Relaxed surfaces of CsRbO (P21/m)

Miller indices refer to the conventional cell with roughly a = 5.4 Å, b = 4.5 Å, c = 7.3 Å, beta = 110.4°. A slab's termination, or an adsorbate's site, needn't be the most stable one. Unless it was free, the lattice is the bulk crystal's, which may come from another functional.

A (001) slab (4 Cs, 4 O and 4 Rb atoms), relaxed in r2SCAN+rVV10 with the first 4 atoms held:
12
Lattice="4.4833 0 0 0 5.387 0 0 0 29.0379" pbc="T T F"
O 1.121 5.243 12.577
Cs 3.362 4.118 13.968
Cs 1.121 1.269 15.07
O 3.362 0.144 16.461
Cs 1.121 2.765 7.996
O 3.362 2.598 9.589
Rb 3.362 5.299 10.66
Rb 1.121 2.496 11.459
Rb 3.362 2.891 17.579
Rb 1.121 0.088 18.377
O 1.121 2.789 19.448
Cs 3.362 2.622 21.042

A (101) slab (8 Cs, 8 O and 8 Rb atoms), relaxed in r2SCAN+rVV10:
24
Lattice="4.4833 0 0 0 10.494 0 0 0 29.0906" pbc="T T F"
Cs 1.121 6.46 7.983
Rb 3.362 2.534 8.307
O 3.362 5.255 9.068
O 1.121 1.292 9.534
Cs 3.362 9.835 9.658
Rb 1.121 4.025 10.454
Rb 3.362 6.575 11.68
Cs 1.121 0.592 12.243
O 3.362 9.317 12.512
O 1.121 5.257 13.023
Cs 3.362 3.471 13.311
Rb 1.121 8.035 13.836
Rb 3.362 0.101 15.254
Cs 1.121 4.665 15.779
O 3.362 2.879 16.068
O 1.121 9.313 16.579
Cs 3.362 7.544 16.848
Rb 1.121 1.561 17.411
Rb 3.362 4.111 18.637
Cs 1.121 8.795 19.432
O 3.362 6.844 19.557
O 1.121 2.88 20.022
Rb 1.121 5.602 20.783
Cs 3.362 1.676 21.108

A (10-1) slab (6 Cs, 6 O and 6 Rb atoms), relaxed in r2SCAN+rVV10 with the first 6 atoms held:
18
Lattice="4.4833 0 0 0 7.4465 0 0 0 29.2192" pbc="T T F"
Rb 1.121 1.926 13.167
Cs 3.362 6.379 13.648
O 3.362 3.536 13.999
O 1.121 7.234 15.22
Cs 1.121 4.391 15.571
Rb 3.362 1.397 16.052
Cs 3.362 0.909 8.341
Rb 1.121 4.238 8.293
O 3.362 5.671 9.22
O 1.121 1.952 10.003
Cs 1.121 6.693 10.676
Rb 3.362 3.424 10.992
Rb 1.121 7.345 18.228
Cs 3.362 4.077 18.543
O 3.362 1.371 19.216
O 1.121 5.098 20
Cs 1.121 2.414 20.878
Rb 3.362 6.532 20.926

A (100) slab (6 Cs, 6 O and 6 Rb atoms), relaxed in r2SCAN+rVV10:
18
Lattice="4.4833 0 0 0 7.3326 0 0 0 29.2506" pbc="T T F"
Cs 3.362 0.081 8.023
Rb 3.362 3.503 8.385
O 1.121 1.811 8.858
O 3.362 5.53 10.3
Rb 1.121 3.843 10.919
Cs 1.121 7.264 10.889
Cs 3.362 1.926 13.241
Rb 3.362 5.391 13.332
O 1.121 3.646 13.846
O 3.362 0.082 15.404
Rb 1.121 5.67 15.919
Cs 1.121 1.802 16.009
Rb 3.362 7.217 18.331
Cs 3.362 3.796 18.362
O 1.121 5.53 18.951
O 3.362 1.917 20.393
Rb 1.121 0.226 20.866
Cs 1.121 3.647 21.228

A (10-1) slab (10 Cs, 10 O and 10 Rb atoms), relaxed in r2SCAN+rVV10 with the first 12 atoms held:
30
Lattice="4.4833 0 0 0 7.4465 0 0 0 39.1731" pbc="T T F"
O 1.121 7.234 15.22
Cs 1.121 4.391 15.571
Rb 3.362 1.397 16.052
Rb 1.121 7.311 18.144
Cs 3.362 4.318 18.625
O 3.362 1.474 18.976
O 1.121 5.173 20.197
Cs 1.121 2.329 20.548
Rb 3.362 6.782 21.029
Rb 1.121 5.25 23.121
Cs 3.362 2.256 23.602
O 3.362 6.859 23.953
Cs 3.362 0.955 8.298
Rb 1.121 4.311 8.282
O 3.362 5.737 9.223
O 1.121 2.014 9.952
Cs 1.121 6.777 10.673
Rb 3.362 3.463 10.958
Rb 1.121 1.982 13.158
Cs 3.362 6.338 13.643
O 3.362 3.497 14.01
O 1.121 3.15 25.163
Cs 1.121 0.309 25.531
Rb 3.362 4.664 26.015
Rb 1.121 3.183 28.215
Cs 3.362 7.316 28.5
O 3.362 4.632 29.221
O 1.121 0.91 29.95
Rb 3.362 2.335 30.891
Cs 1.121 5.692 30.875
